Relaxed structures from a DFT study of SF4 adsorbed on Si(100)-(2×1), with one H on each dimer atom

They can include metastable forms and reference structures, such as a clean host or a free molecule. Learned potentials proposed many of the starting structures, and made any amorphous part.

A slab (F4H24SSi56), relaxed in r2SCAN+rVV10 with the first 32 atoms held:
85
Lattice="10.8715 0 0 0 10.8715 0 0 0 31" pbc="T T F"
H 0.806 0.806 5.006
H 6.239 0.804 5
H 1.912 1.912 5.006
H 7.35 1.914 5
H 3.524 3.524 5.006
H 8.957 3.522 5
H 4.63 4.63 5.006
H 10.068 4.632 5
H 0.804 6.239 5
H 6.242 6.242 5.006
H 7.348 7.348 5.006
H 1.914 7.35 5
H 3.522 8.957 5
H 8.959 8.959 5.006
H 4.632 10.068 5
H 10.066 10.066 5.006
Si 0 0 5.928
Si 5.436 0 5.928
Si 2.718 2.718 5.928
Si 8.154 2.718 5.928
Si 0 5.436 5.928
Si 5.436 5.436 5.928
Si 2.718 8.154 5.928
Si 8.154 8.154 5.928
Si 4.077 1.359 7.287
Si 9.513 1.359 7.287
Si 1.359 4.077 7.287
Si 6.795 4.077 7.287
Si 4.077 6.795 7.287
Si 9.513 6.795 7.287
Si 1.359 9.513 7.287
Si 6.795 9.513 7.287
Si 8.132 0.023 8.643
Si 5.459 2.696 8.643
Si 10.849 2.741 8.644
Si 8.177 5.413 8.644
Si 2.695 5.461 8.644
Si 0.025 8.131 8.644
Si 5.412 8.177 8.644
Si 2.741 10.847 8.644
Si 1.358 1.357 9.918
Si 4.078 4.08 9.917
Si 6.793 6.794 9.918
Si 9.515 9.514 9.917
Si 6.794 1.358 10.081
Si 9.514 4.079 10.084
Si 1.363 6.799 10.086
Si 4.072 9.508 10.086
Si 2.717 2.72 11.228
Si 5.433 5.439 11.238
Si 8.155 8.153 11.228
Si 0.003 10.869 11.238
Si 8.153 2.718 11.48
Si 0.004 5.439 11.483
Si 2.718 8.153 11.499
Si 5.433 10.869 11.479
Si 9.585 1.283 12.721
Si 4.003 1.437 12.717
Si 1.44 4.005 12.721
Si 6.719 4.15 12.721
Si 4.15 6.713 12.741
Si 9.441 6.875 12.721
Si 6.873 9.438 12.717
Si 1.278 9.585 12.741
Si 2.2 0.526 13.927
Si 0.498 2.224 13.937
Si 4.933 3.219 13.941
Si 7.659 5.934 13.937
Si 5.962 7.636 13.927
Si 8.654 10.368 13.941
Si 3.229 4.917 13.954
Si 10.353 8.664 13.954
H 2.584 0.19 15.335
H 0.129 2.595 15.335
H 5.313 2.832 15.332
H 8.031 5.564 15.335
H 5.626 8.02 15.335
F 2.648 8.083 15.315
H 8.267 10.748 15.332
H 2.849 5.262 15.353
H 10.698 8.285 15.353
S 3.416 8.851 16.616
F 3.682 7.428 17.203
F 1.992 9.116 17.203
F 4.05 9.486 18.008

A slab (F4H24SSi56), relaxed in r2SCAN+rVV10 with the first 32 atoms held:
85
Lattice="10.8715 0 0 0 10.8715 0 0 0 31" pbc="T T F"
H 0.806 0.806 5.006
H 6.239 0.804 5
H 1.912 1.912 5.006
H 7.35 1.914 5
H 3.524 3.524 5.006
H 8.957 3.522 5
H 4.63 4.63 5.006
H 10.068 4.632 5
H 0.804 6.239 5
H 6.242 6.242 5.006
H 7.348 7.348 5.006
H 1.914 7.35 5
H 3.522 8.957 5
H 8.959 8.959 5.006
H 4.632 10.068 5
H 10.066 10.066 5.006
Si 0 0 5.928
Si 5.436 0 5.928
Si 2.718 2.718 5.928
Si 8.154 2.718 5.928
Si 0 5.436 5.928
Si 5.436 5.436 5.928
Si 2.718 8.154 5.928
Si 8.154 8.154 5.928
Si 4.077 1.359 7.287
Si 9.513 1.359 7.287
Si 1.359 4.077 7.287
Si 6.795 4.077 7.287
Si 4.077 6.795 7.287
Si 9.513 6.795 7.287
Si 1.359 9.513 7.287
Si 6.795 9.513 7.287
Si 8.131 0.023 8.644
Si 5.459 2.695 8.644
Si 10.849 2.74 8.643
Si 8.176 5.413 8.643
Si 2.695 5.46 8.644
Si 0.025 8.131 8.644
Si 5.411 8.177 8.644
Si 2.741 10.847 8.644
Si 1.358 1.357 9.917
Si 4.078 4.079 9.918
Si 6.792 6.794 9.917
Si 9.515 9.514 9.918
Si 6.793 1.358 10.084
Si 9.514 4.078 10.081
Si 1.364 6.8 10.086
Si 4.073 9.509 10.086
Si 2.719 2.716 11.228
Si 5.433 5.439 11.238
Si 8.152 8.155 11.228
Si 0.003 10.869 11.238
Si 8.155 2.719 11.48
Si 0.004 5.439 11.479
Si 2.719 8.154 11.499
Si 5.433 10.868 11.483
Si 9.589 1.287 12.721
Si 3.997 1.431 12.721
Si 1.434 3.999 12.717
Si 6.723 4.153 12.721
Si 4.159 6.722 12.741
Si 9.435 6.869 12.716
Si 6.867 9.432 12.721
Si 1.287 9.594 12.741
Si 0.504 2.217 13.941
Si 4.939 3.213 13.937
Si 3.236 4.91 13.927
Si 7.654 5.939 13.941
Si 10.347 8.671 13.927
Si 8.649 10.374 13.937
Si 2.208 0.519 13.954
Si 5.956 7.643 13.954
H 0.124 2.605 15.332
H 5.308 2.841 15.335
H 2.853 5.245 15.336
H 8.041 5.559 15.332
F 2.783 8.218 15.316
H 10.682 8.286 15.335
H 8.277 10.743 15.335
H 2.588 0.175 15.353
H 5.611 8.022 15.353
S 2.017 7.454 16.619
F 3.441 7.186 17.203
F 1.757 8.879 17.205
F 1.384 6.822 18.012

A slab (F4H24SSi56), relaxed in r2SCAN+rVV10 with the first 32 atoms held:
85
Lattice="10.8715 0 0 0 10.8715 0 0 0 31" pbc="T T F"
H 0.806 0.806 5.006
H 6.239 0.804 5
H 1.912 1.912 5.006
H 7.35 1.914 5
H 3.524 3.524 5.006
H 8.957 3.522 5
H 4.63 4.63 5.006
H 10.068 4.632 5
H 0.804 6.239 5
H 6.242 6.242 5.006
H 7.348 7.348 5.006
H 1.914 7.35 5
H 3.522 8.957 5
H 8.959 8.959 5.006
H 4.632 10.068 5
H 10.066 10.066 5.006
Si 0 0 5.928
Si 5.436 0 5.928
Si 2.718 2.718 5.928
Si 8.154 2.718 5.928
Si 0 5.436 5.928
Si 5.436 5.436 5.928
Si 2.718 8.154 5.928
Si 8.154 8.154 5.928
Si 4.077 1.359 7.287
Si 9.513 1.359 7.287
Si 1.359 4.077 7.287
Si 6.795 4.077 7.287
Si 4.077 6.795 7.287
Si 9.513 6.795 7.287
Si 1.359 9.513 7.287
Si 6.795 9.513 7.287
Si 8.132 0.023 8.643
Si 5.459 2.696 8.643
Si 10.849 2.74 8.643
Si 8.176 5.413 8.643
Si 2.695 5.461 8.643
Si 0.025 8.131 8.644
Si 5.411 8.177 8.643
Si 2.741 10.847 8.644
Si 1.358 1.357 9.918
Si 4.078 4.081 9.916
Si 6.791 6.793 9.916
Si 9.515 9.514 9.918
Si 6.795 1.358 10.082
Si 9.514 4.077 10.082
Si 1.363 6.8 10.086
Si 4.073 9.509 10.086
Si 2.717 2.721 11.226
Si 5.432 5.44 11.238
Si 8.15 8.155 11.226
Si 0.004 10.868 11.24
Si 8.153 2.719 11.481
Si 0.004 5.437 11.48
Si 2.72 8.152 11.5
Si 5.435 10.868 11.48
Si 9.587 1.285 12.722
Si 4.004 1.44 12.712
Si 1.44 4.005 12.721
Si 6.719 4.153 12.722
Si 4.155 6.717 12.743
Si 9.432 6.868 12.712
Si 6.867 9.432 12.721
Si 1.284 9.588 12.744
Si 2.209 0.53 13.932
Si 0.501 2.223 13.938
Si 4.932 3.221 13.939
Si 7.651 5.94 13.939
Si 10.342 8.663 13.932
Si 8.649 10.371 13.938
Si 3.229 4.92 13.951
Si 5.951 7.643 13.951
H 2.608 0.203 15.337
H 0.129 2.598 15.335
H 5.31 2.833 15.331
H 8.039 5.563 15.331
H 10.668 8.265 15.337
H 8.275 10.743 15.335
H 2.85 5.266 15.35
H 5.606 8.022 15.35
F 2.755 8.115 15.357
S 2.101 8.764 16.776
F 1.868 7.293 17.248
F 3.57 8.989 17.258
F 1.595 9.264 18.273

A slab (F4H24SSi56), relaxed in r2SCAN+rVV10 with the first 32 atoms held:
85
Lattice="10.8715 0 0 0 10.8715 0 0 0 31" pbc="T T F"
H 0.806 0.806 5.006
H 6.239 0.804 5
H 1.912 1.912 5.006
H 7.35 1.914 5
H 3.524 3.524 5.006
H 8.957 3.522 5
H 4.63 4.63 5.006
H 10.068 4.632 5
H 0.804 6.239 5
H 6.242 6.242 5.006
H 7.348 7.348 5.006
H 1.914 7.35 5
H 3.522 8.957 5
H 8.959 8.959 5.006
H 4.632 10.068 5
H 10.066 10.066 5.006
Si 0 0 5.928
Si 5.436 0 5.928
Si 2.718 2.718 5.928
Si 8.154 2.718 5.928
Si 0 5.436 5.928
Si 5.436 5.436 5.928
Si 2.718 8.154 5.928
Si 8.154 8.154 5.928
Si 4.077 1.359 7.287
Si 9.513 1.359 7.287
Si 1.359 4.077 7.287
Si 6.795 4.077 7.287
Si 4.077 6.795 7.287
Si 9.513 6.795 7.287
Si 1.359 9.513 7.287
Si 6.795 9.513 7.287
Si 8.131 0.023 8.643
Si 5.459 2.696 8.643
Si 10.849 2.741 8.643
Si 8.175 5.413 8.643
Si 2.695 5.461 8.644
Si 0.025 8.131 8.643
Si 5.411 8.177 8.644
Si 2.741 10.847 8.643
Si 1.357 1.356 9.916
Si 4.078 4.08 9.918
Si 6.792 6.794 9.918
Si 9.516 9.514 9.916
Si 6.794 1.359 10.082
Si 9.513 4.078 10.082
Si 1.364 6.799 10.086
Si 4.073 9.508 10.086
Si 2.719 2.715 11.226
Si 5.432 5.44 11.241
Si 8.157 8.153 11.226
Si 0.004 10.868 11.238
Si 5.431 -0.001 11.48
Si 8.154 2.718 11.481
Si 0.001 5.44 11.48
Si 2.716 8.156 11.501
Si 9.588 1.284 12.722
Si 3.996 1.431 12.722
Si 1.431 3.996 12.711
Si 6.721 4.151 12.722
Si 4.152 6.72 12.745
Si 9.441 6.876 12.722
Si 6.875 9.441 12.711
Si 1.28 9.592 12.743
Si 0.504 2.216 13.939
Si 4.935 3.213 13.939
Si 3.227 4.905 13.931
Si 7.659 5.937 13.939
Si 5.967 7.645 13.93
Si 8.656 10.368 13.939
Si 2.206 0.516 13.952
Si 10.356 8.665 13.952
H 0.126 2.606 15.33
H 5.306 2.841 15.337
H 2.825 5.23 15.336
H 8.031 5.566 15.336
H 5.642 8.047 15.335
F 2.678 8.195 15.338
H 8.266 10.746 15.33
H 2.585 0.17 15.351
H 10.702 8.287 15.351
S 3.363 7.514 16.728
F 1.904 7.276 17.236
F 3.602 8.973 17.232
F 3.903 6.976 18.2

A slab (F4H24SSi56), relaxed in r2SCAN+rVV10 with the first 32 atoms held:
85
Lattice="10.8715 0 0 0 10.8715 0 0 0 31" pbc="T T F"
H 0.806 0.806 5.006
H 6.239 0.804 5
H 1.912 1.912 5.006
H 7.35 1.914 5
H 3.524 3.524 5.006
H 8.957 3.522 5
H 4.63 4.63 5.006
H 10.068 4.632 5
H 0.804 6.239 5
H 6.242 6.242 5.006
H 7.348 7.348 5.006
H 1.914 7.35 5
H 3.522 8.957 5
H 8.959 8.959 5.006
H 4.632 10.068 5
H 10.066 10.066 5.006
Si 0 0 5.928
Si 5.436 0 5.928
Si 2.718 2.718 5.928
Si 8.154 2.718 5.928
Si 0 5.436 5.928
Si 5.436 5.436 5.928
Si 2.718 8.154 5.928
Si 8.154 8.154 5.928
Si 4.077 1.359 7.287
Si 9.513 1.359 7.287
Si 1.359 4.077 7.287
Si 6.795 4.077 7.287
Si 4.077 6.795 7.287
Si 9.513 6.795 7.287
Si 1.359 9.513 7.287
Si 6.795 9.513 7.287
Si 8.141 0.023 8.646
Si 5.462 2.695 8.642
Si 10.861 2.713 8.635
Si 8.171 5.418 8.636
Si 2.695 5.472 8.642
Si 0.027 8.135 8.645
Si 5.395 8.185 8.65
Si 2.736 10.847 8.654
Si 1.353 1.338 9.949
Si 4.082 4.09 9.903
Si 6.785 6.804 9.91
Si 9.535 9.525 9.928
Si 9.507 4.044 10.033
Si 6.8 1.354 10.08
Si 1.361 6.808 10.091
Si 4.049 9.509 10.114
Si 2.733 2.727 11.212
Si 5.427 5.453 11.232
Si 8.157 8.167 11.209
Si 10.866 10.861 11.308
Si 0.009 5.373 11.403
Si 8.152 2.732 11.47
Si 5.448 10.864 11.48
Si 2.682 8.162 11.559
Si 9.399 6.754 12.586
Si 9.579 1.332 12.747
Si 4.057 1.484 12.689
Si 1.452 4.012 12.697
Si 6.727 4.176 12.711
Si 6.885 9.424 12.724
Si 4.159 6.726 12.75
Si 1.306 9.653 12.864
H 10.323 7.677 13.308
Si 2.294 0.623 13.937
Si 0.528 2.261 13.947
Si 4.953 3.253 13.936
Si 3.228 4.931 13.946
Si 7.67 5.938 13.943
Si 5.968 7.638 13.956
Si 8.521 10.515 14.008
Si 10.546 9.406 14.604
H 7.961 0.169 15.289
H 2.713 0.305 15.335
H 0.171 2.665 15.336
H 5.329 2.849 15.322
H 2.831 5.281 15.339
H 8.094 5.547 15.318
H 5.622 8.014 15.355
F 10.527 8.092 15.525
F 0.159 10.48 15.717
S 2.513 8.777 16.594
F 4.011 9.289 16.848
F 2.703 7.278 17.123
